Relaxed point defects in Al4Si3O12 (I-42d)

Each is one defect in a periodic cell, named by the atoms that it adds and removes. Nearby atoms may have rearranged, and its site needn't be the most stable one. Unless it was free, the lattice is the bulk crystal's, which may come from another functional.

One interstitial Cu atom (Al16CuO48Si12, charge +3, atomic moments summing to 1.9 μB), relaxed in r2SCAN:
77
Lattice="-6.4316 -6.4316 0 6.4316 -6.4316 0 3.2158 -3.2158 8.5853" pbc="T T T"
Si -6.426 -6.428 -0.001
Si 0.006 -6.428 0.011
Cu 3.232 -9.645 0.242
Al -0.039 -9.665 0.424
Al 0.055 -3.19 0.42
O 0.444 -11.455 0.746
O -0.433 -1.402 0.746
O -0.378 -7.844 0.762
O 0.389 -5.011 0.76
O 3.315 -7.753 0.943
O -3.305 -5.104 0.942
O -3.08 -7.65 1.006
O 3.092 -5.205 1.005
O -1.387 -9.909 1.744
O 1.523 -9.406 1.685
O -1.525 -3.451 1.669
O 1.398 -2.947 1.742
Al 1.597 -11.313 2.202
Al -1.622 -8.059 2.153
Si -4.194 -8.033 2.164
Si 2.216 -7.983 2.227
Al 4.842 -7.971 2.2
Si -2.207 -4.876 2.225
Al 1.632 -4.799 2.152
Si 4.205 -4.823 2.163
O 1.394 -13.119 2.549
O 5.049 -6.168 2.548
O 1.388 -6.653 2.561
O -1.377 -6.204 2.562
O 3.085 -10.93 3.32
O -3.078 -8.381 3.316
O 3.358 -8.358 3.321
O 3.088 -4.476 3.315
O -0.362 -8.257 3.529
O 6.04 -8.25 3.544
O 0.371 -4.598 3.528
O 0.403 -11.042 3.55
Al 0.006 -12.861 3.918
Al 0.006 -6.428 3.895
Si -0.002 -9.653 4.309
Si 6.446 -9.634 4.309
Al -3.21 -9.643 4.689
Al 3.223 -9.645 4.715
O -1.401 -10.041 5.049
O 5.033 -10.034 5.034
O 1.412 -9.254 5.031
O 1.412 -2.814 5.049
O 1.283 -12.987 5.269
O 1.271 -6.554 5.291
O -1.258 -6.302 5.293
O 5.159 -6.304 5.268
O 2.991 -11.039 6.049
O -2.95 -8.252 6.056
O 3.453 -8.251 6.05
O 2.964 -4.602 6.052
Al 1.626 -14.44 6.429
Si 1.635 -11.871 6.418
Al 4.827 -11.237 6.416
Al 1.618 -8.051 6.413
Si -1.588 -7.459 6.404
Si 4.811 -7.419 6.418
Si 1.602 -5.396 6.399
Al 4.818 -4.847 6.427
O 0.266 -11.07 6.835
O 6.677 -11.027 6.849
O -0.231 -8.262 6.849
O 6.178 -8.22 6.837
O 2.045 -12.975 7.577
O 4.404 -6.312 7.575
O 4.656 -12.778 7.686
O 1.801 -6.51 7.677
O 8.249 -9.216 7.85
O -1.805 -10.072 7.851
O 4.628 -10.053 7.852
O 1.816 -9.236 7.851
Al 0.02 -9.724 8.144
Al 6.424 -9.566 8.146

One interstitial Cu atom (Al16CuO48Si12, charge -1), loosely relaxed in r2SCAN:
77
Lattice="-6.4316 -6.4316 0 6.4316 -6.4316 0 3.2158 -3.2158 8.5853" pbc="T T T"
Si 6.384 -6.456 0.033
Si -0.016 -6.424 0.025
Al -0.03 -9.669 0.423
Cu -2.53 -3.238 0.42
Al 0.019 -3.23 0.423
O -0.443 -7.843 0.723
O 0.347 -11.484 0.766
O 0.419 -5.021 0.77
O -0.429 -1.432 0.812
O -3.126 -7.797 0.98
O 3.299 -7.692 0.955
O -3.508 -5.389 1.034
O 3.084 -5.163 0.983
O -1.398 -9.89 1.755
O 1.351 -9.409 1.752
O 1.379 -2.982 1.826
Si -2.181 -4.664 2.048
Si 2.205 -8.068 2.14
Al -1.656 -8 2.139
Si 4.209 -4.814 2.132
Al 1.63 -11.316 2.176
Si -4.221 -8.046 2.185
Al 1.638 -4.86 2.208
Al 4.838 -8.056 2.307
O 1.366 -6.72 2.491
O 5.022 -6.164 2.541
O -1.397 -6.144 2.506
O 1.339 -13.161 2.593
O -1.008 -3.464 2.626
O 3.064 -10.923 3.289
O -3.086 -8.355 3.332
O 3.292 -8.356 3.331
O 3.123 -4.472 3.304
O -0.428 -8.249 3.539
O 0.379 -11.047 3.552
O 0.594 -4.752 3.747
O 5.955 -8.078 3.786
Al -0.016 -12.814 3.946
Al -0.052 -6.447 3.861
Si -0.111 -3.257 4.119
Si -0.022 -9.644 4.289
Al 3.221 -9.704 4.674
Al 3.168 -3.202 4.676
O 1.387 -9.274 5.035
O 1.346 -2.791 4.957
O 5.013 -10.094 5.082
O -1.415 -10.032 5.051
O 1.236 -6.648 5.231
O 1.246 -12.954 5.304
O -1.298 -6.343 5.285
O 5.129 -6.246 5.315
O 3.472 -8.268 6.032
O 2.935 -4.595 5.968
O 2.944 -11.051 6.079
O -2.996 -8.267 6.052
Si 1.58 -5.436 6.282
Al 4.809 -11.291 6.437
Al 1.61 -8.051 6.409
Al 7.996 -8.041 6.387
Si -1.635 -7.449 6.445
Si 4.81 -7.416 6.43
Al 4.785 -4.834 6.445
Si 1.592 -11.876 6.485
O 6.674 -11.089 6.833
O 6.159 -8.247 6.847
O 0.236 -11.037 6.87
O -0.274 -8.273 6.856
O 2.007 -6.523 7.46
O 1.935 -13.015 7.617
O 4.487 -12.766 7.628
O 4.476 -6.316 7.623
O -1.879 -10.087 7.844
O 8.217 -9.276 7.83
O 1.803 -9.229 7.849
O 4.6 -10.063 7.859
Al -0.038 -9.694 8.216
Al 6.402 -9.622 8.167

One interstitial Cu atom (Al16CuO48Si12, atomic moments summing to 0.7 μB), loosely relaxed in r2SCAN:
77
Lattice="-6.4316 -6.4316 0 6.4316 -6.4316 0 3.2158 -3.2158 8.5853" pbc="T T T"
Si 6.394 -6.454 0.027
Si -0.012 -6.425 0.02
Cu -2.887 -3.36 0.288
Al -0.038 -9.664 0.417
Al 0.087 -3.202 0.441
O -0.433 -7.836 0.736
O 0.361 -11.479 0.762
O 0.403 -5.013 0.768
O -0.443 -1.436 0.794
O -3.112 -7.746 0.993
O 3.336 -7.749 0.99
O -3.472 -5.298 0.998
O 3.084 -5.19 0.992
O -1.404 -9.888 1.75
O 1.356 -9.408 1.761
O 1.4 -2.967 1.82
Si 4.204 -4.807 2.138
Si -2.191 -4.732 2.101
Al 1.605 -11.298 2.181
Si 2.201 -8.067 2.171
Si -4.202 -8.032 2.192
Al -1.644 -8.013 2.152
Al 1.643 -4.869 2.195
Al 4.821 -7.987 2.282
O -1.069 -3.435 2.414
O 1.373 -6.718 2.514
O -1.405 -6.158 2.535
O 5.034 -6.148 2.542
O 1.362 -13.137 2.574
O 3.062 -10.918 3.286
O -3.079 -8.362 3.338
O 3.304 -8.363 3.344
O 3.113 -4.481 3.311
O 0.384 -11.043 3.566
O -0.418 -8.248 3.555
O 5.975 -8.094 3.711
O 0.54 -4.733 3.664
Al -0.006 -12.818 3.946
Al -0.03 -6.447 3.892
Si -0.098 -3.245 4.078
Si -0.021 -9.643 4.31
Al 3.216 -9.688 4.688
Al 3.166 -3.215 4.684
O 1.343 -2.809 4.948
O 5.017 -10.093 5.017
O 1.392 -9.26 5.045
O -1.419 -10.041 5.056
O 1.257 -12.965 5.294
O 1.254 -6.613 5.291
O -1.288 -6.336 5.289
O 5.137 -6.267 5.307
O 2.94 -4.604 6.018
O 2.956 -11.047 6.071
O -2.997 -8.272 6.054
O 3.473 -8.27 6.054
Al 4.819 -11.278 6.42
Al 1.618 -8.049 6.429
Al 7.995 -8.049 6.386
Si -1.639 -7.451 6.439
Si 4.82 -7.423 6.435
Si 1.595 -5.437 6.381
Al 4.796 -4.843 6.443
Si 1.604 -11.882 6.471
O 6.163 -8.258 6.845
O 6.671 -11.078 6.858
O 0.246 -11.044 6.858
O -0.274 -8.276 6.852
O 1.947 -13.012 7.61
O 4.505 -12.766 7.635
O 1.973 -6.531 7.597
O 4.487 -6.315 7.62
O 8.222 -9.272 7.836
O -1.859 -10.093 7.859
O 4.61 -10.067 7.864
O 1.8 -9.232 7.855
Al -0.026 -9.708 8.195
Al 6.414 -9.635 8.172

One interstitial Cu atom (Al40CuO120Si30, charge +1), relaxed in r2SCAN:
191
Lattice="9.6474 3.2158 -8.5853 -3.2158 9.6474 -8.5853 9.6474 3.2158 8.5853" pbc="T T T"
O 7.813 12.607 -14.632
O 6.019 11.049 -13.607
Si 6.432 9.643 -12.869
O 5.026 9.227 -12.139
O 7.834 10.06 -12.137
O 7.701 12.743 -11.893
O 9.391 8.262 -11.123
O 3.471 11.036 -11.121
O 9.896 11.035 -11.135
Si 11.245 11.857 -10.773
Al 11.242 14.462 -10.764
Si 8.039 7.426 -10.728
Al 4.825 8.012 -10.726
Al 8.032 11.28 -10.733
Si 4.824 11.872 -10.729
O 6.689 8.265 -10.339
O 6.177 11.035 -10.339
O 13.12 14.691 -10.349
O 8.38 6.31 -9.567
O 8.395 12.743 -9.573
O 10.937 12.967 -9.564
O 4.619 9.231 -9.324
O 11.054 9.237 -9.328
O 1.812 10.063 -9.324
O 8.25 10.072 -9.32
Al -0.001 9.647 -8.987
Al 6.432 9.647 -8.987
Si 3.216 9.648 -8.586
Si 9.651 9.649 -8.584
Cu 12.862 12.858 -8.584
Al 3.215 6.431 -8.184
Al 9.647 6.432 -8.182
Al 9.609 12.856 -8.168
O 10.058 4.616 -7.846
O 2.799 8.244 -7.847
O 9.237 8.247 -7.847
O 3.632 11.051 -7.847
O 10.078 11.056 -7.843
O 15.649 14.67 -7.843
O 6.311 4.467 -7.598
O 0.118 8.379 -7.603
O 6.555 8.379 -7.603
O 12.983 8.396 -7.598
O 6.313 10.916 -7.603
O 12.759 10.937 -7.608
O 12.967 14.788 -7.608
O 1.833 6.174 -6.831
O 8.258 6.173 -6.833
O 4.603 6.686 -6.833
O 11.036 6.69 -6.833
O 8.259 12.606 -6.829
O 14.691 12.606 -6.822
O 11.036 13.12 -6.822
Al 4.848 4.83 -6.438
Si 7.426 4.823 -6.438
Al 11.28 4.824 -6.441
Si -0.99 8.044 -6.435
Al 1.58 8.038 -6.445
Si 5.44 8.039 -6.442
Al 8.015 8.039 -6.441
Si 11.868 8.04 -6.437
Al 11.265 11.242 -6.407
Si 13.87 11.245 -6.398
Al 4.851 11.257 -6.445
Si 7.421 11.251 -6.435
Si 11.856 14.481 -6.398
Al 14.461 14.484 -6.408
O 4.604 9.391 -6.051
O 1.828 9.904 -6.051
O 8.257 3.466 -6.043
O 11.038 9.397 -6.042
O 8.265 9.904 -6.047
O 14.692 9.896 -6.036
O -0.12 5.16 -5.276
O 6.311 5.162 -5.278
O 12.742 5.167 -5.278
O 0.121 7.697 -5.274
O 6.553 7.696 -5.278
O 12.984 7.701 -5.278
O 6.31 11.597 -5.274
O 12.737 11.593 -5.266
O 12.989 14.133 -5.266
O 3.628 5.029 -5.034
O 10.062 5.029 -5.032
O 2.795 7.838 -5.032
O 9.232 7.835 -5.033
O 3.636 11.457 -5.032
O 10.059 11.462 -5.022
O 16.49 11.46 -5.034
Al 3.207 3.221 -4.691
Al 9.653 3.22 -4.688
Al 3.216 9.648 -4.72
Al 9.641 9.644 -4.688
Al 16.088 9.643 -4.69
Si 3.211 6.431 -4.303
Si 9.647 6.432 -4.293
Si 9.646 12.868 -4.283
Al -0.005 6.423 -3.895
Al 6.435 6.425 -3.898
Al 12.859 6.438 -3.897
Al 12.863 12.863 -3.866
O 1.812 6.021 -3.552
O 8.244 6.017 -3.553
O 14.677 6.019 -3.564
O 4.617 6.844 -3.565
O 11.05 6.846 -3.553
O 8.244 12.451 -3.551
O 11.053 13.283 -3.554
O 4.481 3.094 -3.312
O 1.944 3.336 -3.309
O 8.382 3.338 -3.308
O 4.485 9.522 -3.32
O 10.912 9.526 -3.308
O 17.35 9.528 -3.309
O 1.946 9.774 -3.32
O 8.377 9.768 -3.308
O 14.813 9.769 -3.312
O 6.175 5.049 -2.54
O 12.612 5.042 -2.543
O 6.682 7.822 -2.544
O 13.119 7.814 -2.54
O 6.182 11.476 -2.549
O 12.607 11.475 -2.535
Si 4.828 4.206 -2.151
Al 1.602 4.794 -2.151
Al 4.836 8.049 -2.178
Al 17.692 8.069 -2.15
Si 14.466 8.658 -2.151
Si 4.834 10.654 -2.187
Al 4.822 1.635 -2.141
Si 1.607 2.222 -2.143
Si 11.256 4.211 -2.148
Al 8.039 4.799 -2.145
Al 11.255 8.064 -2.145
Si 8.038 8.653 -2.149
Si 11.254 10.639 -2.143
Al 8.046 11.231 -2.148
O 2.957 1.383 -1.754
O 3.473 5.043 -1.757
O 9.906 5.043 -1.753
O 2.958 7.82 -1.764
O 9.389 7.821 -1.753
O 15.821 7.82 -1.757
O 9.901 11.476 -1.753
O 5.162 3.098 -0.983
O 1.267 3.338 -0.982
O 7.7 3.339 -0.982
O 5.142 9.543 -0.978
O 11.594 9.524 -0.982
O 7.683 9.767 -0.988
O 14.132 9.766 -0.983
O 7.831 6.021 -0.74
O 14.272 6.002 -0.743
O 11.463 6.842 -0.74
O 17.887 6.842 -0.742
O 5.023 6.861 -0.744
O 7.828 12.439 -0.735
Al 3.223 6.393 -0.418
Al 9.647 6.432 -0.404
Al 16.072 6.469 -0.418
Si 6.43 6.435 -0.002
Si 12.865 6.429 -0.002
Si 19.291 6.43 0.002
Al 6.431 3.217 0.401
Al 6.469 9.655 0.417
O 6.007 5.035 0.734
O 12.453 5.024 0.741
O 6.842 7.839 0.742
O 13.287 7.829 0.734
O 3.092 1.269 0.982
O 9.769 5.164 0.981
O 9.525 7.699 0.981
O 5.044 2.962 1.753
O 7.814 3.474 1.754
O 7.82 9.905 1.757
Si 4.207 1.609 2.143
Al 4.8 4.817 2.147
Si 8.653 4.824 2.143
Al 11.225 4.83 2.15
Al 8.069 8.034 2.15
Si 10.641 8.04 2.143
O 7.817 6.176 2.537
O 14.25 6.183 2.549
O 11.478 6.688 2.536
O 9.767 4.487 3.309
O 6.019 4.619 3.551
O 12.452 4.619 3.551
Si 6.436 3.217 4.283
Al 9.652 3.225 4.69
O 7.834 3.627 5.034
O 9.903 4.601 6.048

One interstitial Cu atom (Al40CuO120Si30, charge +2, atomic moments summing to 1 μB), relaxed in r2SCAN:
191
Lattice="9.6474 3.2158 -8.5853 -3.2158 9.6474 -8.5853 9.6474 3.2158 8.5853" pbc="T T T"
O 7.814 12.607 -14.627
O 6.027 11.044 -13.6
Si 6.436 9.641 -12.855
O 5.023 9.227 -12.137
O 7.84 10.058 -12.131
O 7.705 12.741 -11.887
O 9.394 8.264 -11.122
O 3.473 11.037 -11.121
O 9.894 11.04 -11.127
Si 11.245 11.851 -10.784
Si 8.042 7.426 -10.727
Al 4.826 8.011 -10.722
Al 8.027 11.278 -10.729
Si 4.824 11.876 -10.728
O 6.692 8.266 -10.342
O 6.177 11.038 -10.337
O 13.107 14.654 -10.322
O 8.378 6.309 -9.567
O 8.426 12.748 -9.579
O 11.012 12.954 -9.516
O 4.619 9.232 -9.324
O 11.06 9.245 -9.331
O 1.812 10.063 -9.323
O 8.252 10.074 -9.318
Al 0.001 9.647 -8.987
Al 6.431 9.647 -8.987
Si 9.644 3.217 -8.585
Si 3.216 9.647 -8.585
Si 9.651 9.646 -8.585
Cu 12.864 12.862 -8.586
Al 3.216 6.432 -8.183
Al 9.647 6.431 -8.187
Al 9.59 12.847 -8.15
O 10.057 4.618 -7.846
O 2.8 8.244 -7.846
O 9.238 8.246 -7.846
O 3.631 11.051 -7.846
O 10.079 11.053 -7.84
O 15.648 14.674 -7.84
O 12.773 11.011 -7.654
O 12.954 14.715 -7.654
O 6.316 4.438 -7.59
O 0.118 8.38 -7.601
O 6.557 8.381 -7.604
O 12.979 8.425 -7.59
O 6.314 10.915 -7.602
O 1.834 6.172 -6.828
O 8.258 6.174 -6.838
O 4.606 6.686 -6.832
O 11.037 6.69 -6.838
O 8.256 12.605 -6.825
O 14.654 12.619 -6.848
O 11.072 13.107 -6.847
Al 4.846 4.836 -6.441
Si 7.431 4.824 -6.436
Al 11.282 4.823 -6.439
Si -0.987 8.046 -6.431
Al 1.579 8.037 -6.448
Si 5.445 8.039 -6.442
Al 8.013 8.04 -6.44
Si 11.864 8.039 -6.436
Si 7.419 11.248 -6.431
Al 11.244 11.235 -6.39
Si 13.875 11.245 -6.386
Al 4.852 11.257 -6.448
Si 11.851 14.481 -6.386
Al 14.482 14.492 -6.391
O 8.253 3.461 -6.045
O 4.605 9.39 -6.049
O 11.042 9.402 -6.045
O 1.827 9.905 -6.049
O 8.266 9.904 -6.042
O 14.687 9.894 -6.043
O -0.119 5.157 -5.273
O 6.309 5.158 -5.282
O 12.742 5.167 -5.273
O 0.122 7.696 -5.27
O 6.553 7.696 -5.273
O 12.986 7.705 -5.282
O 6.31 11.598 -5.27
O 12.73 11.588 -5.273
O 12.996 14.138 -5.273
O 3.626 5.023 -5.038
O 10.057 5.029 -5.036
O 2.795 7.84 -5.032
O 9.237 7.834 -5.036
O 3.637 11.455 -5.032
O 10.051 11.467 -5.014
O 16.482 11.465 -5.039
Al 3.202 3.219 -4.686
Al 9.66 3.222 -4.682
Al 3.216 9.647 -4.729
Al 9.635 9.641 -4.682
Al 16.092 9.644 -4.686
Si 3.209 6.427 -4.315
Si 9.647 6.432 -4.292
Si 9.642 12.87 -4.27
Al -0.004 6.418 -3.898
Al 6.438 6.419 -3.903
Al 12.857 6.444 -3.902
Al 12.863 12.863 -3.855
O 14.683 6.027 -3.57
O 4.612 6.836 -3.57
O 11.056 13.284 -3.552
O 1.817 6.028 -3.545
O 8.245 6.022 -3.548
O 11.049 6.841 -3.548
O 8.238 12.453 -3.546
O 4.48 3.093 -3.314
O 1.941 3.335 -3.311
O 8.383 3.338 -3.311
O 4.49 9.515 -3.311
O 10.912 9.526 -3.311
O 17.353 9.529 -3.311
O 1.941 9.78 -3.311
O 8.374 9.77 -3.302
O 14.814 9.77 -3.314
O 6.175 5.049 -2.543
O 12.618 5.037 -2.539
O 6.677 7.827 -2.54
O 13.12 7.814 -2.543
O 6.185 11.471 -2.541
O 12.606 11.474 -2.535
Si 4.83 4.203 -2.154
Al 1.598 4.791 -2.152
Al 14.451 4.834 -2.194
Al 4.844 8.029 -2.194
Al 17.696 8.072 -2.152
Si 14.464 8.66 -2.154
Si 4.834 10.66 -2.199
Al 4.821 1.636 -2.136
Si 1.605 2.222 -2.142
Si 11.255 4.215 -2.148
Al 8.039 4.797 -2.145
Al 11.256 8.066 -2.145
Si 8.04 8.648 -2.148
Si 11.255 10.634 -2.142
Al 8.052 11.233 -2.143
O 2.955 1.382 -1.756
O 3.474 5.041 -1.76
O 15.821 7.823 -1.76
O 9.902 11.472 -1.751
O 9.905 5.042 -1.745
O 9.389 7.821 -1.746
O 2.972 7.856 -1.737
O 5.164 3.098 -0.983
O 1.269 3.339 -0.982
O 7.698 3.341 -0.98
O 11.597 9.522 -0.98
O 7.654 9.763 -0.994
O 14.131 9.766 -0.983
O 5.068 9.556 -0.931
O 7.833 6.023 -0.739
O 14.268 6 -0.745
O 11.462 6.841 -0.738
O 17.883 6.834 -0.746
O 5.026 6.863 -0.745
O 7.827 12.437 -0.733
Al 3.232 6.374 -0.434
Al 9.647 6.431 -0.397
Al 16.063 6.489 -0.433
Si 6.433 6.435 0.001
Si 12.862 6.428 0.001
Al 6.431 3.215 0.402
Al 6.489 9.663 0.435
O 6.005 5.036 0.734
O 12.461 5.019 0.747
O 6.834 7.844 0.747
O 13.289 7.827 0.734
O 3.09 1.266 0.981
O 9.77 5.162 0.983
O 9.524 7.701 0.983
O 5.041 2.961 1.753
O 7.814 3.476 1.757
O 7.823 9.906 1.761
Si 4.203 1.609 2.143
Al 4.801 4.811 2.144
Si 8.653 4.826 2.144
Si 10.642 8.037 2.143
Al 11.222 4.833 2.153
Al 8.072 8.03 2.153
O 7.815 6.178 2.537
O 14.255 6.185 2.542
O 11.48 6.685 2.537
O 9.766 4.49 3.312
O 6.021 4.625 3.547
O 12.46 4.615 3.546
Si 6.439 3.221 4.27
Al 9.651 3.229 4.687
O 7.83 3.619 5.04
O 9.901 4.599 6.049
